Relaxed crystal structures

AgCuCdGeSe4 (I-4), relaxed in r2SCAN+rVV10:
{"group": "I-4", "cell": {"a": 5.928, "c": 11.062}, "sites": [["Ag", "2a", 0, 0, 0], ["Cd", "2c", 0, 0.5, 0.25], ["Ge", "2b", 0, 0, 0.5], ["Cu", "2d", 0, 0.5, 0.75], ["Se", "8g", 0.2133, 0.2496, 0.625]]}
